Relaxed structures: Pm-3m TmAu(100) on Pm-3m FeNi3(100)

1 cell of TmAu(100) on 1 of FeNi3(100), with [001] along [010]; the film is strained by −0.1% and −0.1% in the plane and +0.2% along its normal. The learned potential PET-MAD placed the film on the substrate, for up to three pairs of terminations. DFT then relaxed up to 6 Å on each side of the interface, with the rest of the substrate held and the rest of the film rigid, and the same atoms of each slab alone.

The interface (4 Au, 4 Fe, 12 Ni and 4 Tm atoms), relaxed in r2SCAN+rVV10:
24
Lattice="3.5046 0 0 0 3.5046 0 0 0 40.32" pbc="T T F"
Fe 0 0 6.677
Ni 1.752 1.752 6.677
Ni 1.752 0 8.43
Ni 0 1.752 8.43
Fe 0 0 10.182
Ni 1.752 1.752 10.182
Ni 1.752 0 11.934
Ni 0 1.752 11.934
Fe 0 0 13.687
Ni 1.752 1.752 13.687
Ni 1.752 0 15.447
Ni 0 1.752 15.447
Ni 1.752 1.752 17.19
Fe 0 0 17.256
Ni 1.752 0 18.937
Ni 0 1.752 18.937
Tm 1.757 1.753 21.051
Au 0.007 0 22.967
Tm 1.76 1.752 24.617
Au 0.008 3.504 26.412
Tm 1.761 1.752 28.17
Au 0.006 0.002 29.971
Tm 1.754 1.749 31.824
Au 3.504 0 33.44

The strained slab of Pm-3m TmAu(100) alone (4 Au and 4 Tm atoms), relaxed in r2SCAN+rVV10:
8
Lattice="3.5046 0 0 0 3.5046 0 0 0 25.6" pbc="T T F"
Tm 1.766 1.754 6.788
Au 0.015 0.003 8.282
Tm 1.767 1.753 10.223
Au 0.014 3.504 11.987
Tm 1.766 1.752 13.746
Au 0.011 0.003 15.546
Tm 1.759 1.749 17.4
Au 0.005 0 19.015

The interface (4 Au, 4 Fe, 12 Ni and 4 Tm atoms), relaxed in r2SCAN+rVV10:
24
Lattice="3.5046 0 0 0 3.5046 0 0 0 40.32" pbc="T T F"
Ni 1.752 0 6.592
Ni 0 1.752 6.592
Fe 0 0 8.344
Ni 1.752 1.752 8.344
Ni 1.752 0 10.097
Ni 0 1.752 10.097
Fe 0 0 11.849
Ni 1.752 1.752 11.849
Ni 1.752 0 13.601
Ni 0 1.752 13.601
Ni 1.76 1.752 15.356
Fe 0.01 3.504 15.374
Ni 0.014 1.752 17.111
Ni 1.772 3.504 17.118
Ni 1.788 1.752 18.846
Fe 0.054 0 18.924
Tm 3.232 1.755 21.169
Au 1.536 0.006 23.043
Tm 3.3 1.759 24.711
Au 1.553 0.007 26.5
Tm 3.305 1.76 28.259
Au 1.551 0.01 30.059
Tm 3.298 1.757 31.913
Au 1.544 0.008 33.529

The interface (4 Au, 4 Fe, 12 Ni and 4 Tm atoms), relaxed in r2SCAN+rVV10:
24
Lattice="3.5046 0 0 0 3.5046 0 0 0 40.32" pbc="T T F"
Ni 1.752 0 6.898
Ni 0 1.752 6.898
Fe 0 0 8.65
Ni 1.752 1.752 8.65
Ni 1.752 0 10.403
Ni 0 1.752 10.403
Fe 0 0 12.155
Ni 1.752 1.752 12.155
Ni 1.752 0 13.907
Ni 0 1.752 13.907
Fe 3.504 0 15.665
Ni 1.752 1.752 15.655
Ni 1.752 0 17.416
Ni 3.504 1.752 17.412
Ni 1.752 1.752 19.137
Fe 3.504 0 19.184
Au 0 1.752 21.168
Tm 1.753 0 22.61
Au 0.001 1.753 24.4
Tm 1.755 0.001 26.162
Au 0.002 1.753 27.92
Tm 1.756 0.002 29.743
Au 0 1.758 31.662
Tm 1.754 0.006 33.321

The strained slab of Pm-3m TmAu(100) alone (4 Au and 4 Tm atoms), relaxed in r2SCAN+rVV10:
8
Lattice="3.5046 0 0 0 3.5046 0 0 0 25.6" pbc="T T F"
Au 0.007 1.754 6.757
Tm 1.76 0.002 8.255
Au 0.008 1.755 10.128
Tm 1.761 0.002 11.854
Au 0.009 1.754 13.613
Tm 1.762 0.003 15.436
Au 0.006 1.76 17.355
Tm 1.761 0.007 19.014
